Relaxed structures from a DFT study of a free-standing (0001) film of 3 cation layers cut from wurtzite (P63mc) AlN; bare, faces named by its polarization as cut

They can include metastable forms, forms that only their symmetry keeps from distorting, and reference structures, such as a clean host or a free molecule. Many lattices were held, and may come from another functional. Learned potentials proposed many of the starting structures, and made any amorphous part.

A film (3 Al and 3 N atoms), relaxed in r2SCAN+rVV10:
6
Lattice="3.1017 0 0 1.5508 2.6861 0 0 0 18.4" pbc="T T F"
N 1.558 0.885 6.977
Al 3.109 1.78 7.072
Al 1.557 0.885 9.2
N 3.108 1.78 9.2
Al 3.109 1.78 11.328
N 1.558 0.885 11.423
